Relaxed structures: Pm-3m Fe4N(100) on I-42d ZnSiAs2(100)

4 cells of Fe4N(100) on 1 of ZnSiAs2(100), with [011] along [010]; the film is strained by +4.3% and +1.7% in the plane and −3.3% along its normal. The learned potential PET-MAD placed the film on the substrate, for up to three pairs of terminations. DFT then relaxed up to 6 Å on each side of the interface, with the rest of the substrate held and the rest of the film rigid, and the same atoms of each slab alone.

The interface (32 As, 64 Fe, 16 N, 16 Si and 16 Zn atoms), relaxed in r2SCAN+rVV10:
144
Lattice="5.5918 0 0 0 10.9018 0 0 0 50.4" pbc="T T F"
As 1.087 0.588 7.335
As 4.821 9.709 7.488
Si 2.855 10.704 8.812
Zn 0.359 2.205 8.993
Si 0.398 8.126 8.966
Zn 2.111 6.354 9.125
As 4.02 1.402 10.149
As 4.31 6.88 10.134
As 1.393 4.137 10.161
As 1.541 9.562 10.406
Zn 5.534 0.068 11.599
Si 2.773 2.779 11.586
Si 5.543 5.436 11.559
Zn 2.883 8.112 11.694
As 4.194 4.088 12.932
As 1.468 1.363 13.003
As 1.327 6.814 13.003
As 4.194 9.539 13.073
Si 2.796 0 14.401
Zn 0 2.725 14.401
Zn 2.796 5.451 14.401
Si 0 8.176 14.401
As 1.398 9.539 15.728
As 4.123 1.363 15.799
As 4.264 6.814 15.799
As 1.398 4.088 15.869
Zn 0 0 17.197
Si 2.796 2.725 17.197
Si 0 5.451 17.197
Zn 2.796 8.176 17.197
As 4.194 4.088 18.524
As 1.468 1.363 18.595
As 1.327 6.814 18.595
As 4.194 9.539 18.665
Si 2.796 0 19.993
Zn 0 2.725 19.993
Zn 2.796 5.451 19.993
Si 0 8.176 19.993
As 1.398 9.539 21.32
As 4.123 1.363 21.391
As 4.264 6.814 21.391
As 1.398 4.088 21.461
Zn 0 0 22.788
Si 2.796 2.725 22.788
Si 0 5.451 22.788
Zn 2.796 8.176 22.788
As 4.189 4.055 24.129
As 1.46 1.395 24.238
As 1.358 6.779 24.185
As 4.184 9.575 24.174
Si 5.572 8.197 25.457
Si 2.897 0.066 25.578
Zn 2.801 5.378 25.632
Zn 5.379 2.583 25.707
As 1.449 9.54 26.73
As 4.323 6.893 26.921
As 1.226 4.036 27.086
As 3.85 1.362 27.301
Zn 0.061 10.78 28.217
Zn 3.054 8.465 28.265
Si 1.002 2.357 28.924
As 0.43 7.593 28.996
As 3.571 4.796 29.092
Si 0.821 4.882 29.241
Fe 2.337 0.797 30.146
Fe 4.601 9.123 30.249
Fe 2.24 6.446 30.323
Fe 4.943 0.863 30.37
Fe 5.025 3.439 30.389
Fe 1.996 9.125 30.501
Fe 2.215 3.475 30.691
Fe 4.936 6.253 30.702
N 2.137 0.818 32.089
N 4.913 9.038 32.124
Fe 3.577 2.144 32.209
Fe 0.775 2.174 32.232
N 4.947 3.524 32.209
Fe 3.552 4.908 32.241
N 2.136 6.29 32.171
Fe 0.72 7.67 32.233
Fe 0.693 10.408 32.155
Fe 3.487 10.36 32.203
Fe 0.763 4.906 32.292
Fe 3.527 7.653 32.252
Fe 2.159 0.809 33.967
Fe 4.948 0.812 34.048
Fe 2.161 3.532 34.023
Fe 4.926 3.538 34.017
Fe 2.147 6.289 34.001
Fe 4.934 6.283 34.025
Fe 2.108 9.023 34.026
Fe 4.919 9.018 33.981
N 2.137 0.827 35.816
Fe 0.739 2.19 35.816
Fe 3.535 2.19 35.816
N 4.933 3.552 35.816
Fe 0.739 4.915 35.816
Fe 3.535 4.915 35.816
N 2.137 6.278 35.816
Fe 0.739 7.641 35.816
Fe 3.535 7.641 35.816
N 4.933 9.003 35.816
Fe 0.739 10.366 35.816
Fe 3.535 10.366 35.816
Fe 2.137 0.827 37.648
Fe 4.933 0.827 37.648
Fe 2.137 3.552 37.648
Fe 4.933 3.552 37.648
Fe 2.137 6.278 37.648
Fe 4.933 6.278 37.648
Fe 2.137 9.003 37.648
Fe 4.933 9.003 37.648
N 2.137 0.827 39.479
Fe 0.739 2.19 39.479
Fe 3.535 2.19 39.479
N 4.933 3.552 39.479
Fe 0.739 4.915 39.479
Fe 3.535 4.915 39.479
N 2.137 6.278 39.479
Fe 0.739 7.641 39.479
Fe 3.535 7.641 39.479
N 4.933 9.003 39.479
Fe 0.739 10.366 39.479
Fe 3.535 10.366 39.479
Fe 2.137 0.827 41.311
Fe 4.933 0.827 41.311
Fe 2.137 3.552 41.311
Fe 4.933 3.552 41.311
Fe 2.137 6.278 41.311
Fe 4.933 6.278 41.311
Fe 2.137 9.003 41.311
Fe 4.933 9.003 41.311
N 2.137 0.827 43.142
Fe 0.739 2.19 43.142
Fe 3.535 2.19 43.142
N 4.933 3.552 43.142
Fe 0.739 4.915 43.142
Fe 3.535 4.915 43.142
N 2.137 6.278 43.142
Fe 0.739 7.641 43.142
Fe 3.535 7.641 43.142
N 4.933 9.003 43.142
Fe 0.739 10.366 43.142
Fe 3.535 10.366 43.142

The strained slab of Pm-3m Fe4N(100) alone (64 Fe and 16 N atoms), relaxed in r2SCAN+rVV10:
80
Lattice="5.5918 0 0 0 10.9018 0 0 0 25.92" pbc="T T F"
Fe 1.597 0.983 6.477
Fe 4.393 3.708 6.477
Fe 1.597 6.434 6.477
Fe 4.393 9.159 6.477
Fe 4.397 0.924 6.89
Fe 1.601 3.649 6.89
Fe 4.397 6.375 6.89
Fe 1.601 9.1 6.89
N 1.601 0.915 8.373
N 4.397 3.641 8.373
N 1.601 6.366 8.373
N 4.397 9.092 8.373
Fe 0.205 2.284 8.47
Fe 2.997 2.284 8.468
Fe 0.201 5.01 8.469
Fe 3.001 5.01 8.47
Fe 0.205 7.735 8.47
Fe 2.997 7.735 8.468
Fe 0.201 10.461 8.469
Fe 3.001 10.461 8.47
Fe 1.602 0.915 10.218
Fe 4.397 3.64 10.218
Fe 1.602 6.366 10.218
Fe 4.397 9.091 10.218
Fe 4.398 0.912 10.258
Fe 1.602 3.637 10.258
Fe 4.398 6.363 10.258
Fe 1.602 9.088 10.258
N 1.602 0.91 12.044
Fe 0.204 2.272 12.044
Fe 3 2.272 12.044
N 4.398 3.635 12.044
Fe 0.204 4.998 12.044
Fe 3 4.998 12.044
N 1.602 6.361 12.044
Fe 0.204 7.723 12.044
Fe 3 7.723 12.044
N 4.398 9.086 12.044
Fe 0.204 10.449 12.044
Fe 3 10.449 12.044
Fe 1.602 0.91 13.876
Fe 4.398 0.91 13.876
Fe 1.602 3.635 13.876
Fe 4.398 3.635 13.876
Fe 1.602 6.361 13.876
Fe 4.398 6.361 13.876
Fe 1.602 9.086 13.876
Fe 4.398 9.086 13.876
N 1.602 0.91 15.707
Fe 0.204 2.272 15.707
Fe 3 2.272 15.707
N 4.398 3.635 15.707
Fe 0.204 4.998 15.707
Fe 3 4.998 15.707
N 1.602 6.361 15.707
Fe 0.204 7.723 15.707
Fe 3 7.723 15.707
N 4.398 9.086 15.707
Fe 0.204 10.449 15.707
Fe 3 10.449 15.707
Fe 1.602 0.91 17.539
Fe 4.398 0.91 17.539
Fe 1.602 3.635 17.539
Fe 4.398 3.635 17.539
Fe 1.602 6.361 17.539
Fe 4.398 6.361 17.539
Fe 1.602 9.086 17.539
Fe 4.398 9.086 17.539
N 1.602 0.91 19.37
Fe 0.204 2.272 19.37
Fe 3 2.272 19.37
N 4.398 3.635 19.37
Fe 0.204 4.998 19.37
Fe 3 4.998 19.37
N 1.602 6.361 19.37
Fe 0.204 7.723 19.37
Fe 3 7.723 19.37
N 4.398 9.086 19.37
Fe 0.204 10.449 19.37
Fe 3 10.449 19.37

The interface (32 As, 64 Fe, 16 N, 16 Si and 16 Zn atoms), relaxed in r2SCAN+rVV10:
144
Lattice="5.5918 0 0 0 10.9018 0 0 0 50.4" pbc="T T F"
As 1.087 0.588 7.105
As 4.821 9.709 7.258
Si 2.855 10.704 8.582
Si 0.398 8.126 8.736
Zn 0.359 2.205 8.763
Zn 2.111 6.354 8.895
As 4.02 1.402 9.919
As 1.393 4.137 9.931
As 4.31 6.88 9.904
As 1.541 9.562 10.176
Si 5.543 5.436 11.33
Zn 5.534 0.068 11.369
Si 2.773 2.779 11.356
Zn 2.883 8.112 11.464
As 4.194 4.088 12.703
As 1.468 1.363 12.773
As 1.327 6.814 12.773
As 4.194 9.539 12.844
Si 2.796 0 14.171
Zn 0 2.725 14.171
Zn 2.796 5.451 14.171
Si 0 8.176 14.171
As 1.398 9.539 15.499
As 4.123 1.363 15.569
As 1.398 4.088 15.64
As 4.264 6.814 15.569
Zn 0 0 16.967
Si 2.796 2.725 16.967
Si 0 5.451 16.967
Zn 2.796 8.176 16.967
As 4.194 4.088 18.294
As 1.468 1.363 18.365
As 1.327 6.814 18.365
As 4.194 9.539 18.436
Si 2.796 0 19.763
Zn 0 2.725 19.763
Zn 2.796 5.451 19.763
Si 0 8.176 19.763
As 1.398 9.539 21.09
As 4.123 1.363 21.161
As 1.398 4.088 21.231
As 4.264 6.814 21.161
Zn 0 0 22.559
Si 2.796 2.725 22.559
Si 0 5.451 22.559
Zn 2.796 8.176 22.559
As 4.189 4.09 23.894
As 1.428 1.394 23.958
As 1.373 6.778 23.958
As 4.212 9.55 23.987
Si 2.808 0.026 25.285
Si 0.053 8.196 25.283
Zn 5.497 2.732 25.437
Zn 2.816 5.417 25.423
As 1.458 9.563 26.622
As 4.317 6.927 26.714
As 3.868 1.377 26.873
As 1.437 3.968 26.867
Zn 0.217 0.346 27.852
Si 0.192 5.588 27.999
Zn 3.342 8.727 28.061
Si 2.017 2.095 28.366
As 4.154 4.289 29.114
As 1.585 7.18 29.112
Fe 0.633 0.659 30.337
N 1.662 9.928 30.343
Fe 3.228 0.181 30.376
N 4.481 1.607 30.372
N 1.514 4.343 30.444
N 4.399 7.198 30.423
Fe 2.784 2.764 30.506
Fe 0.132 5.757 30.53
Fe 2.937 5.764 30.626
Fe 0.233 8.573 30.61
Fe 3.064 8.586 30.588
Fe 0.059 3.102 30.657
Fe 1.601 9.964 32.234
Fe 4.357 1.638 32.25
Fe 1.577 4.403 32.277
Fe 4.413 7.161 32.271
Fe 1.588 1.688 32.398
Fe 4.344 4.422 32.382
Fe 1.578 7.183 32.363
Fe 4.409 9.909 32.359
Fe 0.179 0.382 34.134
Fe 2.981 0.367 34.133
N 4.368 1.744 34.087
Fe 0.164 3.112 34.125
Fe 2.968 3.096 34.143
N 1.574 4.466 34.102
Fe 0.183 5.836 34.117
Fe 2.977 5.827 34.106
N 4.371 7.196 34.099
Fe 0.18 8.559 34.126
Fe 2.968 8.55 34.096
N 1.575 9.915 34.079
Fe 1.568 1.761 35.92
Fe 4.364 1.761 35.92
Fe 1.568 4.486 35.92
Fe 4.364 4.486 35.92
Fe 1.568 7.212 35.92
Fe 4.364 7.212 35.92
Fe 1.568 9.937 35.92
Fe 4.364 9.937 35.92
Fe 0.17 0.398 37.751
Fe 2.966 0.398 37.751
N 4.364 1.761 37.751
Fe 0.17 3.123 37.751
Fe 2.966 3.123 37.751
N 1.568 4.486 37.751
Fe 0.17 5.849 37.751
Fe 2.966 5.849 37.751
N 4.364 7.212 37.751
Fe 0.17 8.574 37.751
Fe 2.966 8.574 37.751
N 1.568 9.937 37.751
Fe 1.568 1.761 39.583
Fe 4.364 1.761 39.583
Fe 1.568 4.486 39.583
Fe 4.364 4.486 39.583
Fe 1.568 7.212 39.583
Fe 4.364 7.212 39.583
Fe 1.568 9.937 39.583
Fe 4.364 9.937 39.583
Fe 0.17 0.398 41.414
Fe 2.966 0.398 41.414
N 4.364 1.761 41.414
Fe 0.17 3.123 41.414
Fe 2.966 3.123 41.414
N 1.568 4.486 41.414
Fe 0.17 5.849 41.414
Fe 2.966 5.849 41.414
N 4.364 7.212 41.414
Fe 0.17 8.574 41.414
Fe 2.966 8.574 41.414
N 1.568 9.937 41.414
Fe 1.568 1.761 43.246
Fe 4.364 1.761 43.246
Fe 1.568 4.486 43.246
Fe 4.364 4.486 43.246
Fe 1.568 7.212 43.246
Fe 4.364 7.212 43.246
Fe 1.568 9.937 43.246
Fe 4.364 9.937 43.246

The strained slab of Pm-3m Fe4N(100) alone (64 Fe and 16 N atoms), relaxed in r2SCAN+rVV10:
80
Lattice="5.5918 0 0 0 10.9018 0 0 0 25.92" pbc="T T F"
N 4.601 1.852 6.447
N 1.805 4.577 6.447
N 4.601 7.303 6.447
N 1.805 10.028 6.447
Fe 0.402 0.484 6.811
Fe 3.205 0.486 6.816
Fe 0.409 3.212 6.816
Fe 3.198 3.21 6.811
Fe 0.402 5.935 6.811
Fe 3.205 5.937 6.816
Fe 0.409 8.663 6.816
Fe 3.198 8.661 6.811
Fe 4.603 1.861 8.383
Fe 1.807 4.586 8.383
Fe 4.603 7.311 8.383
Fe 1.807 10.037 8.383
Fe 1.807 1.86 8.494
Fe 4.603 4.586 8.494
Fe 1.807 7.311 8.494
Fe 4.603 10.037 8.494
Fe 0.408 0.497 10.227
Fe 3.205 0.497 10.225
N 4.603 1.861 10.218
Fe 0.409 3.223 10.225
Fe 3.204 3.223 10.227
N 1.807 4.586 10.218
Fe 0.408 5.948 10.227
Fe 3.205 5.948 10.225
N 4.603 7.311 10.218
Fe 0.409 8.674 10.225
Fe 3.204 8.674 10.227
N 1.807 10.037 10.218
Fe 1.806 1.86 12.044
Fe 4.602 1.86 12.044
Fe 1.806 4.585 12.044
Fe 4.602 4.585 12.044
Fe 1.806 7.311 12.044
Fe 4.602 7.311 12.044
Fe 1.806 10.036 12.044
Fe 4.602 10.036 12.044
Fe 0.408 0.497 13.876
Fe 3.204 0.497 13.876
N 4.602 1.86 13.876
Fe 0.408 3.222 13.876
Fe 3.204 3.222 13.876
N 1.806 4.585 13.876
Fe 0.408 5.948 13.876
Fe 3.204 5.948 13.876
N 4.602 7.311 13.876
Fe 0.408 8.673 13.876
Fe 3.204 8.673 13.876
N 1.806 10.036 13.876
Fe 1.806 1.86 15.707
Fe 4.602 1.86 15.707
Fe 1.806 4.585 15.707
Fe 4.602 4.585 15.707
Fe 1.806 7.311 15.707
Fe 4.602 7.311 15.707
Fe 1.806 10.036 15.707
Fe 4.602 10.036 15.707
Fe 0.408 0.497 17.539
Fe 3.204 0.497 17.539
N 4.602 1.86 17.539
Fe 0.408 3.222 17.539
Fe 3.204 3.222 17.539
N 1.806 4.585 17.539
Fe 0.408 5.948 17.539
Fe 3.204 5.948 17.539
N 4.602 7.311 17.539
Fe 0.408 8.673 17.539
Fe 3.204 8.673 17.539
N 1.806 10.036 17.539
Fe 1.806 1.86 19.37
Fe 4.602 1.86 19.37
Fe 1.806 4.585 19.37
Fe 4.602 4.585 19.37
Fe 1.806 7.311 19.37
Fe 4.602 7.311 19.37
Fe 1.806 10.036 19.37
Fe 4.602 10.036 19.37
